Relaxed surfaces of Ba6ZrO8 (Fm-3m)

Miller indices refer to the conventional cell with roughly a = 10.9 Å. A slab's termination, or an adsorbate's site, needn't be the most stable one. Unless it was free, the lattice is the bulk crystal's, which may come from another functional.

A (100) slab (12 Ba, 16 O and 2 Zr atoms), relaxed in r2SCAN with the first 15 atoms held:
30
Lattice="7.6188 0 0 0 7.6188 0 0 0 24.4145" pbc="T T F"
Ba 3.809 0 11.127
O 2.282 2.282 11.127
O 5.337 2.282 11.127
Ba 0 3.809 11.127
Zr 3.809 3.809 11.127
O 2.282 5.337 11.127
O 5.337 5.337 11.127
O 3.809 3.809 13.287
O 3.809 0 13.821
Ba 1.905 1.905 13.821
Ba 5.714 1.905 13.821
O 0 3.809 13.821
Ba 1.905 5.714 13.821
Ba 5.714 5.714 13.821
O 0 0 14.354
O 0 0 8.465
O 3.809 0 8.54
Ba 1.877 1.877 8.528
Ba 5.742 1.877 8.528
O 0 3.809 8.54
Ba 1.877 5.742 8.528
Ba 5.742 5.742 8.528
O 3.809 3.809 8.976
Zr 0 0 16.298
O 1.492 1.492 16.439
O 6.126 1.492 16.439
O 1.492 6.126 16.439
O 6.126 6.126 16.439
Ba 3.809 0 16.686
Ba 0 3.809 16.686

A (111) slab (24 Ba, 32 O and 4 Zr atoms), relaxed in r2SCAN:
60
Lattice="7.6188 0 0 0 13.1962 0 0 0 28.2415" pbc="T T F"
Ba 1.81 1.285 8.179
Ba 5.316 7.58 8.208
Ba 7.341 11.18 8.167
O 7.198 9.001 9.194
O 3.572 2.033 9.495
O 1.479 12.328 9.514
O 0.181 1.788 9.825
O 5.45 5.891 9.832
O 3.982 8.433 9.933
O 6.148 12.125 9.903
O 2.306 5.699 10.096
Ba 5.737 3.328 10.494
Ba 2.035 9.82 10.83
Ba 0.157 6.624 10.935
Ba 3.973 13.129 10.895
Zr 0.05 0.011 11.08
Zr 3.812 6.578 11.142
Ba 2.066 3.357 11.182
Ba 5.852 9.772 11.355
O 6.118 0.861 12.14
O 1.548 0.795 12.297
O 3.948 4.831 12.295
O 2.302 7.592 12.276
O 0.164 11.437 12.259
O 7.547 4.428 12.415
O 5.318 7.474 12.498
O 3.74 10.941 12.524
Ba 7.482 2.253 14.003
Ba 5.731 5.457 14.013
Ba 1.914 12.081 14.035
Ba 1.922 5.54 14.229
Ba 3.673 8.743 14.239
Ba 5.723 12.112 14.207
O 7.55 0.056 15.717
O 1.508 3.522 15.743
O 3.738 6.569 15.827
O 0.138 6.166 15.947
O 5.358 10.201 15.945
O 6.111 3.405 15.965
O 3.973 12.756 15.982
O 2.309 10.136 16.101
Ba 2.043 1.225 16.886
Zr 0.002 4.419 17.099
Ba 5.875 7.64 17.06
Zr 3.86 10.985 17.162
Ba 3.966 4.372 17.306
Ba 0.163 11.064 17.346
Ba 5.845 1.177 17.411
Ba 1.927 7.668 17.748
O 6.115 5.298 18.145
O 0.173 2.564 18.309
O 2.339 12.068 18.339
O 1.641 5.106 18.41
O 3.99 9.208 18.417
O 7.381 8.964 18.746
O 5.289 11.865 18.728
O 3.388 1.996 19.048
Ba 1.507 3.417 20.033
Ba 5.619 9.712 20.062
Ba 3.532 13.013 20.074

A (410) slab (48 Ba, 64 O and 8 Zr atoms), relaxed in r2SCAN with the first 45 atoms held:
120
Lattice="10.7747 0 0 -5.3873 22.2126 0 0 0 26.2466" pbc="T T F"
Ba 2.694 4.573 11.296
Ba 8.081 4.573 11.296
O -3.227 15.679 11.296
O 3.227 15.679 11.296
Zr 5.387 15.679 11.296
O 0 4.444 11.814
O 5.387 17.775 11.82
Ba 0 7.186 11.949
O 2.694 7.186 11.949
Ba 5.387 7.186 11.949
O 8.081 7.186 11.949
Ba -2.694 18.293 11.949
Ba 2.694 18.293 11.949
O 0 9.929 12.085
O 0 18.81 12.079
Ba 2.694 9.8 12.603
Ba 8.081 9.8 12.603
O -2.16 20.906 12.603
Zr 0 20.906 12.603
O 2.16 20.906 12.603
O 5.387 0.789 13.126
O 5.387 9.67 13.12
Ba 2.694 1.307 13.256
Ba 8.081 1.307 13.256
O -2.694 12.413 13.256
Ba 0 12.413 13.256
O 2.694 12.413 13.256
Ba 5.387 12.413 13.256
O 0 1.824 13.385
O 5.387 15.156 13.392
Zr 0 3.92 13.909
O 2.16 3.92 13.909
O 8.615 3.92 13.909
Ba -2.694 15.026 13.909
Ba 2.694 15.026 13.909
O 0 6.016 14.433
O 0 14.897 14.427
Ba 2.694 6.533 14.563
Ba 8.081 6.533 14.563
O -2.694 17.639 14.563
Ba 0 17.639 14.563
O 2.694 17.639 14.563
Ba 5.387 17.639 14.563
O 5.387 7.051 14.692
O 0 20.382 14.698
Ba 2.468 3.226 7.851
Ba 8.306 3.226 7.851
Ba 0 13.877 7.896
O 5.387 3.399 8.131
Ba 5.387 13.944 8.094
O 0 3.012 8.202
O -2.716 13.98 8.153
O 2.716 13.98 8.153
O 0 16.271 8.619
O 3.28 5.378 8.829
O 7.494 5.378 8.829
Ba -2.596 16.379 8.829
Ba 2.596 16.379 8.829
Zr 5.387 5.245 8.989
Ba 2.723 7.923 9.16
Ba 8.051 7.923 9.16
O 5.387 16.201 9.184
O 5.387 7.336 9.303
Ba 5.387 18.943 9.383
Ba 0 18.986 9.414
O 0 8.366 9.472
O -2.678 19.045 9.458
O 2.678 19.045 9.458
O 5.387 21.419 10.041
O -2.112 10.311 10.111
O 2.112 10.311 10.111
O 0 12.415 10.075
Ba -2.825 21.531 10.142
Ba 2.825 21.531 10.142
O 2.723 2.091 10.202
O 8.052 2.091 10.202
Zr 0 10.296 10.155
Ba 5.387 1.874 10.344
Ba -2.706 12.896 10.407
Ba 2.706 12.896 10.407
Ba 0 1.973 10.47
O 0 21.393 10.513
O 5.387 13.601 10.633
O 5.387 4.656 10.887
O 3.201 9.223 15.327
Zr 5.387 9.2 15.287
O 7.573 9.223 15.327
Ba -2.591 20.285 15.449
Ba 2.591 20.285 15.449
O 5.387 11.302 15.614
O 2.681 0.76 15.689
O 8.094 0.76 15.689
Ba 5.387 0.744 15.771
Ba 0 0.764 15.769
O 0 12.35 15.827
O 5.387 20.057 15.768
Ba -2.763 11.851 15.939
Ba 2.763 11.851 15.939
O 0 3.311 15.994
Zr 0 14.384 16.296
Ba 2.8 3.334 16.413
Ba 7.975 3.334 16.413
O 5.387 3.237 16.455
O -2.089 14.361 16.499
O 2.089 14.361 16.499
O 0 16.405 16.98
O 2.688 6.018 17.109
Ba 5.387 5.982 17.098
O 8.087 6.018 17.109
O 5.387 17.243 17.11
Ba 0 5.76 17.198
O 5.387 8.513 17.253
Ba -2.589 16.805 17.382
Ba 2.589 16.805 17.382
Zr 5.387 19.148 17.532
Ba 2.51 8.47 17.69
Ba 8.264 8.47 17.69
O 0 8.131 17.759
O -3.417 19.297 17.871
O 3.417 19.297 17.871

A (511) slab (30 Ba, 40 O and 5 Zr atoms), relaxed in r2SCAN with the first 29 atoms held:
75
Lattice="7.6188 0 0 -3.8094 19.7943 0 0 0 26.0653" pbc="T T F"
Ba 1.905 8.431 11.426
Ba 5.714 8.431 11.426
Ba 0 18.328 11.426
O 0 10.264 11.944
O 2.282 0.73 12.047
O 5.337 0.73 12.047
Ba 0 2.199 12.463
Zr 3.809 2.199 12.463
O 3.809 10.119 12.458
Ba -1.905 12.097 12.463
Ba 1.905 12.097 12.463
O 0 14.075 12.468
O 2.282 3.669 12.879
O 5.337 3.669 12.879
O 3.809 13.929 12.981
Ba 3.809 5.865 13.5
Ba -1.905 15.762 13.5
Ba 1.905 15.762 13.5
O 0 17.595 14.018
O 2.282 8.061 14.121
O 5.337 8.061 14.121
O 3.809 1.611 14.542
Ba 0 9.531 14.536
Zr 3.809 9.531 14.536
O 3.809 17.45 14.531
Ba -1.905 19.428 14.536
Ba 1.905 19.428 14.536
O 2.282 11 14.952
O 5.337 11 14.952
O 1.612 6.204 8.153
O 6.007 6.204 8.153
Ba 3.809 7.602 8.169
O 0 15.533 8.524
Ba -1.866 17.153 8.519
Ba 1.866 17.153 8.519
Zr 0 7.344 8.661
O 0 18.829 8.904
O 3.809 19.053 8.877
O -1.452 8.933 8.952
O 1.452 8.933 8.952
Ba 0 11.037 9.139
Ba 1.866 1.012 9.397
Ba 5.752 1.012 9.397
O 0 2.681 10.104
O -1.527 13.218 10.115
O 1.527 13.218 10.115
Ba 1.923 4.732 10.161
Ba 5.696 4.732 10.161
O 3.809 2.693 10.394
Ba 3.809 14.452 10.366
Zr 0 14.596 10.377
O 0 6.684 10.56
O 3.809 6.541 10.886
O -1.624 16.176 10.869
O 1.624 16.176 10.869
Ba 1.888 3.376 15.423
Ba 5.73 3.376 15.423
O 0 1.29 15.627
Ba 3.809 13.286 15.806
O 3.809 5.041 16.045
O 0 5.116 16.085
O -2.289 15.509 16.193
O 2.289 15.509 16.193
Zr 3.809 16.865 16.39
Ba 1.865 6.904 16.487
Ba 5.754 6.904 16.487
O 3.809 8.962 16.675
Ba 0 16.767 16.765
O 0 8.673 17.035
O -2.328 18.301 17.042
O 2.328 18.301 17.042
Ba -1.968 10.549 17.488
Ba 1.968 10.549 17.488
Ba 0 0.218 17.845
O 3.809 11.964 17.938
